Relaxed structures: amorphous C50Si25B15N10 at 2.994 g/cm³

A learned potential made each cell by melting and quenching, and DFT then relaxed it at 0 K.

A cell of the glass, at a fixed density (B14C48N10Si24), relaxed in r2SCAN+rVV10:
96
Lattice="9.492 0 0 0 9.492 0 0 0 9.492" pbc="T T T"
C 5.912 2.463 0.157
B 3.563 5.245 0.178
C 5.826 8.909 0.331
B 1.893 3.16 0.434
N 5.08 5.436 0.414
C 9.426 2.062 0.462
C 3.583 1.01 0.614
Si 1.875 0.3 0.69
Si 4.897 7.186 0.659
C 8.289 8.578 0.869
C 8.217 2.288 1.036
Si 7.933 6.757 1.034
C 1.086 1.885 1.312
C 2.563 4.485 1.276
C 5.542 2.062 1.453
N 0.156 6.33 1.454
B 6.891 8.976 1.525
Si 6.033 4.882 1.712
N 1.802 8.551 1.829
C 4.236 1.473 1.882
Si 0.168 8.152 2.03
N 6.699 6.452 2.111
N 4.44 7.504 2.248
B 3.539 3.847 2.32
Si 1.297 5.306 2.428
C 7.965 2.275 2.462
B 6.517 2.008 2.619
C 1.003 2.134 2.781
C 3.498 2.383 2.915
C 4.87 4.265 2.917
Si 2.936 7.857 2.925
Si 7.842 4.148 3.01
B 5.829 7.327 3.03
C 6.56 8.846 3.045
Si 4.931 0.28 3.198
C 0.147 4.229 3.333
B 9.196 2.502 3.51
C 2.2 2.053 3.575
C 1.877 6.583 3.652
C 9.055 8.73 3.677
N 5.794 1.735 3.886
B 4.737 2.874 3.878
C 7.737 8.98 3.994
C 3.546 9.053 4.186
Si 5.406 4.889 4.513
C 5.565 6.721 4.505
N 7.071 4.29 4.577
B 0.627 7.176 4.633
Si 2.053 0.463 4.699
C 0.49 8.813 4.895
B 0.258 4.484 4.954
C 9.045 2.748 5.155
Si 2.699 2.993 5.292
C 9.319 6.07 5.3
Si 4.464 7.997 5.346
C 4.501 3.526 5.436
Si 2.206 6.101 5.361
Si 6.453 1.307 5.456
C 7.638 9.36 5.452
B 7.905 3.611 5.6
C 1.676 4.405 5.715
Si 6.692 7.135 5.895
B 6.061 9.01 6.075
C 9.087 9.399 6.139
C 2.106 1.519 6.224
C 8.365 6.497 6.382
Si 0.254 1.699 6.522
C 3.285 7.106 6.481
Si 5.74 3.002 6.785
C 7.473 3.676 7.129
N 5.926 6.204 7.212
B 9.383 7.214 7.344
Si 1.686 4.651 7.518
C 5.775 9.238 7.529
Si 7.386 5.439 7.608
Si 4.312 6.004 7.622
Si 2.753 0.906 7.741
C 9.376 8.769 7.675
C 4.474 0.148 8.031
C 1.004 6.334 8.006
C 3.413 4.484 8.127
Si 2.31 7.572 8.071
C 7.976 2.881 8.277
C 1.43 9.172 8.402
C 9.4 2.514 8.465
C 5.19 2.869 8.496
C 3.856 3.171 8.554
C 6.638 8.91 8.557
C 0.789 3.735 8.826
B 8.157 8.796 8.756
N 3.548 6.873 9.088
C 2.994 2.203 9.18
N 7.946 5.696 9.201
Si 0.17 5.443 9.344
C 4.58 0.155 9.399
C 7.303 2.56 9.467

A cell of the glass, at a fixed density (B16C52N10Si26), relaxed in r2SCAN+rVV10:
104
Lattice="9.7435 0 0 0 9.7435 0 0 0 9.7435" pbc="T T T"
Si 4.265 2.404 0.024
B 6.958 7.059 0.093
C 9.368 7.878 0.135
B 3.361 4.483 0.182
C 4.535 5.656 0.336
Si 3.169 9.197 0.431
C 1.29 4.965 0.496
C 1.834 6.202 0.588
C 5.976 2.738 0.66
Si 8.376 4.951 0.709
C 8.482 6.826 0.782
C 1.691 2.642 0.882
C 5.889 7.792 0.863
Si 6.132 4.494 1.038
B 6.231 9.298 1.046
C 1.61 0.173 1.06
C 3.073 3.196 1.138
C 4.729 6.906 1.325
B 0.46 8.751 1.413
C 1.304 1.46 1.722
B 0.985 4.08 1.738
C 3.465 7.743 1.657
C 9.197 3.737 1.836
Si 9.116 1.649 1.993
C 2.168 6.774 1.959
C 9 9.512 2.113
N 5.768 0.334 2.191
Si 6.034 2.056 2.382
B 8.848 7.092 2.441
C 0.874 7.596 2.443
C 3.158 3.258 2.613
C 5.35 6.481 2.636
C 5.795 5.143 2.745
C 8.226 8.602 2.753
C 1.999 4.276 3.002
C 7.742 2.221 3.144
C 2.51 5.674 3.054
B 8.572 3.527 3.201
Si 2.33 1.626 3.263
B 4.514 3.311 3.305
Si 3.837 8.51 3.344
Si 6.559 9.101 3.374
C 5.477 7.581 3.628
N 3.451 0.41 3.814
Si 8.627 6.028 4.153
C 3.13 6.054 4.236
Si 1.165 7.944 4.258
N 1.226 2.038 4.506
C 9.062 4.248 4.493
Si 6.173 4.723 4.467
Si 1.074 3.786 4.591
C 2.918 7.476 4.602
C 4.171 3.75 4.775
C 6.314 0.417 4.915
Si 7.432 1.821 4.873
B 6.227 7.383 4.928
N 9.667 7.085 5.036
Si 4.496 0.87 5.178
C 3.798 5.093 5.161
C 7.01 6.144 5.212
C 6.795 3.41 5.463
C 4.11 2.664 5.761
B 3.711 7.882 5.822
Si 0.644 1.277 5.931
B 8.338 3.711 5.866
N 1.011 9.198 5.926
Si 6.693 8.851 6.144
C 8.718 1.929 6.197
N 1.579 4.095 6.264
C 4.106 9.262 6.41
C 4.186 5.467 6.524
Si 9.724 7.842 6.51
C 4.337 6.835 6.724
Si 5.63 3.125 6.788
Si 2.728 2.992 7.029
Si 7.415 6.042 6.98
N 1.939 1.474 7.087
N 8.156 8.344 7.137
Si 2.425 9.579 7.101
C 8.555 4.699 7.177
Si 0.602 4.998 7.34
C 5.239 8.852 7.375
B 7.831 1.98 7.467
N 0.84 6.696 7.495
C 5.222 7.438 7.63
C 6.307 1.809 7.761
B 4.684 4.612 7.755
C 6.26 6.619 8.397
C 3.615 3.67 8.507
Si 5.616 0.375 8.566
B 8.668 4.113 8.63
C 2.226 8.738 8.661
C 8.363 2.6 8.813
Si 8.436 9.124 8.845
C 0.012 0.636 8.863
C 5.261 5.593 8.863
Si 1.2 7.323 9.03
C 9.592 1.962 9.126
C 0.75 4.246 9.054
B 1.278 0.028 9.331
B 6.97 1.944 9.382
N 4.194 0.703 9.496
C 0.921 2.871 9.464
C 7.045 0.236 9.669

A cell of the glass, at a fixed density (B14C48N10Si24), relaxed in r2SCAN+rVV10:
96
Lattice="9.492 0 0 0 9.492 0 0 0 9.492" pbc="T T T"
C 0.941 0.238 0.102
C 4.859 5.063 0.055
Si 2.74 0.32 0.248
C 1.694 3.392 0.237
B 5.643 3.728 0.233
C 3.758 1.807 0.251
C 0.42 5.828 0.514
C 3.317 7.091 0.655
C 4.533 6.155 1.037
C 9.278 0.346 1.061
C 8.574 6.325 1.068
Si 7.732 2.046 1.182
B 5.791 7.241 1.172
C 8.134 8.832 1.193
C 3.543 8.465 1.34
C 6.242 3.103 1.543
Si 1.854 6.297 1.467
C 4.997 8.613 1.513
Si 4.792 1.898 1.747
C 5.621 0.283 1.838
C 7.104 0.37 2.015
Si 1.824 3.383 1.985
C 8.373 7.626 1.952
B 4.069 5.318 2.28
C 7.808 5.687 2.323
C 6.975 6.992 2.302
C 2.565 4.965 2.512
B 2.451 8.769 2.459
Si 0.259 1.142 2.646
N 0.149 2.903 2.581
Si 6.676 4.312 2.802
C 2.768 2.005 2.939
C 1.484 7.459 2.878
C 2.004 0.737 2.958
B 9.3 7.56 3.232
C 7.409 0.192 3.448
C 5.054 4.981 3.42
C 8.631 6.134 3.681
C 6.495 7.223 3.703
B 2.774 7.874 3.847
B 5.134 6.497 3.881
C 8.72 0.567 4.031
Si 1.765 5.737 3.975
C 3.617 2.104 4.061
Si 9.18 3.648 4.082
C 2.556 9.431 4.117
N 7.475 3.624 4.218
N 0.16 5.254 4.161
C 6.633 8.723 4.231
C 4.064 7.361 4.542
C 9.111 8.58 4.451
Si 4.141 3.872 4.562
C 7.49 6.488 4.669
C 3.595 0.8 4.846
Si 4.975 8.981 5.08
N 2.717 4.801 5.274
B 7.803 8.209 5.273
N 0.541 2.97 5.387
Si 1.188 8.672 5.352
Si 6.842 4.485 5.565
Si 9.243 1.493 5.705
N 5.263 3.868 5.819
Si 3.286 6.417 5.928
C 1.759 7.243 6.227
B 7.431 6.82 6.257
C 1.065 0.535 6.545
N 7.713 1.624 6.472
Si 1.569 3.877 6.48
Si 2.902 1.058 6.75
Si 7.264 9.462 6.823
C 5.465 9.081 6.872
N 7.594 4.284 7.065
C 2.871 2.837 7.327
Si 4.589 3.587 7.363
C 4.196 6.403 7.488
Si 5.826 7.327 7.473
Si 8.368 5.738 7.605
C 4.582 0.401 7.729
C 0.627 4.837 7.734
C 1.313 7.35 7.679
Si 7.41 2.737 7.767
Si 0.522 8.985 7.987
N 3.254 9.234 8.097
C 4.527 5.182 8.223
C 8.228 9.247 8.308
Si 3.022 7.5 8.375
C 5.754 2.74 8.473
B 0.816 6.166 8.478
B 4.898 1.494 8.707
B 2.717 2.742 8.946
B 8.96 0.997 9.139
N 8.387 2.374 9.137
B 0.76 4.437 9.238
C 7.86 6.673 9.241
C 6.516 7.4 9.217
C 7.723 8.284 9.31

A cell of the glass, at a fixed density (B16C52N10Si26), relaxed in r2SCAN+rVV10:
104
Lattice="9.7435 0 0 0 9.7435 0 0 0 9.7435" pbc="T T T"
Si 0.139 3.781 0.135
C 5.674 6.185 0.126
C 3.579 9.635 0.08
C 0.233 7.523 0.195
C 8.252 4.491 0.424
C 4.857 8.813 0.433
C 6.235 9.639 0.379
B 2.217 4.163 0.527
B 1.808 1.677 0.707
C 3.634 4.671 0.666
Si 6.326 1.697 0.819
Si 2.66 6.269 0.878
C 2.693 0.503 1.228
C 1.355 2.995 1.305
Si 7.406 8.538 1.33
C 1.59 9.263 1.29
N 4.828 2.238 1.491
C 0.913 7.066 1.521
B 6.121 6.141 1.617
B 4.849 7.756 1.704
N 7.621 2.15 1.925
Si 4.566 3.85 1.952
Si 7.735 3.879 1.981
C 1.572 8.24 2.171
C 6.154 4.725 2.345
Si 3.886 1.148 2.405
C 3.581 6.991 2.383
C 6.277 7.514 2.358
N 8.488 9.153 2.532
Si 0.19 6.111 2.897
Si 8.244 1.032 3.02
Si 0.863 3.045 3.001
N 9.231 4.348 2.998
C 2.721 8.062 3.093
N 9.72 1.67 3.605
C 3.608 4.003 3.647
Si 8.765 7.949 3.823
Si 3.471 5.839 3.858
Si 5.47 0.656 4.006
C 3.156 1.833 4.039
B 3.402 9.088 3.966
C 2.409 3.163 4.093
Si 6.02 4.789 4.147
Si 5.94 7.607 4.182
N 7.131 0.89 4.298
C 4.775 3.443 4.322
C 1.44 5.907 4.286
B 8.974 4.593 4.445
C 2.535 0.551 4.499
Si 0.775 0.512 4.566
C 4.5 2.139 4.729
N 0.386 8.607 4.657
C 4.782 8.907 4.728
C 5.05 6.153 4.845
Si 1.77 7.597 4.825
C 7.584 4.834 5.032
C 0.492 5.016 5.236
C 7.546 7.692 5.225
B 7.244 0.588 5.712
Si 1.731 3.781 5.757
C 7.646 6.246 5.94
B 2.428 0.591 6.052
N 2.775 7.551 6.21
C 7.605 8.899 6.306
C 0.874 0.904 6.43
Si 7.08 3.633 6.449
Si 4.221 8.517 6.448
Si 4.838 1.754 6.548
C 0.71 2.33 6.451
C 6.786 1.743 6.636
Si 5.867 6.162 6.607
Si 9.228 5.6 6.73
N 2.812 4.703 6.806
C 3.623 0.419 6.94
C 5.543 4.454 7.126
B 4.044 4 7.193
C 8.787 8.976 7.316
C 9.584 2.829 7.449
Si 2.402 6.344 7.407
C 0.215 9.734 7.43
C 8.597 3.95 7.48
N 0.661 6.502 7.558
C 5.461 7.702 7.572
C 6.734 8.534 7.623
C 4.208 2.701 8.006
C 6.883 1.481 8.075
C 8.055 8.354 8.374
Si 3.29 1.214 8.536
B 6.742 0.042 8.608
C 0.362 2.45 8.647
B 5.433 3.617 8.571
C 0.824 0.084 8.695
B 7.777 3.808 8.854
C 1.373 1.428 8.993
C 6.755 2.573 8.991
B 0.681 6.345 8.987
C 3.181 7.138 8.967
B 4.844 7.456 9.103
B 2.606 8.508 9.291
Si 7.489 6.01 9.422
C 1.289 5.091 9.547
B 4.94 4.859 9.592
C 8.416 7.688 9.683
C 1 8.838 9.715

A cell of the glass, at a fixed density (B14C48N10Si24), relaxed in r2SCAN+rVV10:
96
Lattice="9.492 0 0 0 9.492 0 0 0 9.492" pbc="T T T"
B 2.204 6.529 0.274
C 5.488 4.867 0.419
C 0.705 7.297 0.421
C 2.636 4.907 0.484
C 7.225 7.393 0.624
Si 8.71 6.307 0.794
B 4.244 7.82 0.779
Si 3.089 0.557 0.988
B 0.286 1.264 0.974
C 0.131 2.855 1.134
Si 1.96 3.328 1.133
B 4.087 4.953 1.147
Si 5.69 3.208 1.245
Si 5.714 6.5 1.159
C 6.881 0.415 1.294
C 3.014 7.48 1.53
C 7.354 8.638 1.505
C 1.368 0.43 1.823
Si 1.307 8.113 1.894
N 8.45 5.46 2.268
Si 8.687 3.713 2.414
N 4.061 0.68 2.482
C 7.233 1.345 2.45
C 7.037 2.875 2.491
C 4.398 5.684 2.595
Si 4.072 2.408 2.777
N 2.455 3.037 2.807
C 3.404 6.784 2.811
C 7.751 8.675 2.904
B 1.888 0.348 3.333
C 7.824 0.547 3.415
B 7.829 6.145 3.382
C 1.085 7.245 3.52
C 2.225 6.418 3.636
C 5.157 5.299 3.712
C 7.459 7.624 3.707
C 3.401 9.28 3.709
C 3.868 7.85 3.759
N 9.459 3.614 3.934
Si 6.269 3.721 4.082
Si 1.411 2.801 4.186
N 4.841 2.73 4.257
C 1.17 1.002 4.518
N 7.489 5.411 4.561
C 0.314 7.097 4.694
C 2.12 5.583 4.771
Si 8.956 0.449 4.931
C 4.395 7.397 4.934
C 5.064 6.055 5.025
C 3.751 0.184 5.185
Si 8.551 4.27 5.198
C 7.229 7.763 5.168
C 2.86 4.521 5.269
C 0.956 6.064 5.498
B 8.817 7.965 5.539
Si 4.745 1.69 5.571
N 7.202 3.32 5.55
B 6.628 6.316 5.644
B 4.248 4.862 5.774
C 2.035 3.484 5.91
Si 2.192 0.736 6.028
N 6.194 1.028 5.986
C 4.437 8.467 5.955
Si 6.229 8.872 6.219
C 0.154 5.104 6.392
C 8.696 0.988 6.679
Si 7.257 2.099 6.7
C 2.644 2.407 6.782
Si 1.468 7.294 6.886
C 4.121 2.602 7.041
C 1.144 4.14 6.997
C 4.399 4.155 7.163
C 9.14 7.727 7.235
C 1.99 9.017 7.347
C 6.693 6.156 7.395
Si 8.51 6.014 7.57
Si 3.594 8.257 7.704
B 8.291 9.325 7.737
B 0.02 1.639 7.772
C 0.608 3.061 7.921
C 6.783 8.866 7.981
Si 5.951 4.606 8.122
Si 2.797 4.885 8.076
C 2.751 6.682 8.121
B 1.962 2.342 8.206
C 6.938 2.955 8.339
B 6.838 7.423 8.499
B 4.308 2.318 8.571
Si 0.608 8.651 8.638
C 9.344 0.736 9.041
C 5.739 2.275 9.136
Si 8.725 3.45 9.088
N 8.724 5.164 9.051
Si 5.94 0.426 9.252
N 4.261 9.017 9.332
C 2.939 2.089 9.415

A cell of the glass, at a fixed density (B16C52N10Si26), relaxed in r2SCAN+rVV10:
104
Lattice="9.7435 0 0 0 9.7435 0 0 0 9.7435" pbc="T T T"
C 3.088 4.301 0.133
Si 2.702 9.487 0.24
N 7.954 4.243 0.266
Si 6.321 4.785 0.322
N 4.493 0.72 0.362
B 1.78 5.039 0.434
C 5.94 6.615 0.568
C 4.462 6.658 0.645
C 1.945 7.912 0.867
Si 6.252 0.279 1.064
C 1.924 1.227 1.108
C 0.409 8.248 1.094
Si 9.01 1.598 1.233
Si 9.456 6.54 1.224
C 3.856 3.637 1.344
Si 3.617 1.827 1.517
Si 9.038 3.775 1.544
C 0.708 4.901 1.555
C 7.197 1.679 1.684
C 5.334 4.123 1.708
C 3.967 6.287 1.872
C 0.928 0.878 2.188
N 8.088 6.667 2.236
Si 6.399 7.227 2.246
B 0.267 9.248 2.34
Si 2.618 7.259 2.501
C 4.742 5.224 2.643
C 6.092 8.999 2.643
Si 6.468 3.011 2.76
C 3.495 4.189 2.87
N 4.192 1.446 3.075
N 8.052 3.931 3.078
Si 1.655 4.668 3.148
Si 7.736 5.601 3.515
N 1.469 6.4 3.486
N 3.092 8.612 3.487
C 5.863 5.91 3.566
Si 4.564 9.56 3.6
C 9.351 8.964 3.745
Si 1.16 1.477 3.945
Si 7.489 9.413 3.961
Si 4.103 2.882 4.115
C 0.926 3.295 4.253
C 8.232 1.327 4.362
N 5.797 3.129 4.381
Si 0.353 7.349 4.433
Si 8.808 3.071 4.479
C 9.467 0.52 4.716
B 2.355 9.023 4.68
N 2.318 0.685 4.997
C 8.748 6.221 4.969
C 5.755 5.801 5.11
B 5.797 4.159 5.518
C 1.672 7.969 5.624
C 3.257 3.072 5.742
C 7.024 8.699 5.661
B 1.514 3.534 5.792
Si 7.174 6.869 5.836
Si 5.178 9.181 5.831
B 9.496 5.216 5.877
B 4.662 6.241 6.112
C 2.76 7.113 6.115
C 9.469 0.271 6.212
C 8.656 3.903 6.18
C 2.605 5.777 6.342
C 1.343 5.051 6.371
Si 2.884 1.475 6.469
C 4.39 3.822 6.491
C 4.16 7.656 6.494
C 7.217 3.967 6.725
B 8.168 9.179 6.813
C 0.074 3.097 6.947
C 3.845 5.184 6.933
Si 0.918 8.838 7.026
C 4.315 0.463 7.113
C 6.599 2.803 7.341
Si 9.058 1.545 7.497
B 6.675 5.097 7.641
C 7.217 1.665 7.674
C 7.278 6.516 7.65
B 3.685 8.903 7.739
C 5.21 3.189 7.785
N 9.149 8.226 7.762
C 1.388 4.768 7.967
B 7.209 0.239 8.068
C 0.202 3.973 8.088
B 8.69 6.887 8.119
C 4.542 7.731 8.186
C 2.482 2.055 8.322
C 2.243 8.692 8.339
Si 4.35 1.662 8.487
C 5.483 4.529 8.488
B 2.431 3.626 8.633
B 4.004 5.21 8.607
Si 6.307 7.601 8.802
C 1.298 5.982 8.974
B 8.966 4.672 9.079
C 9.5 6.124 9.132
C 3.75 6.813 9.1
C 9.656 1.069 9.209
C 2.245 7.247 9.169
B 1.431 1.489 9.391
Si 9.085 9.061 9.426
C 7.154 9.17 9.408
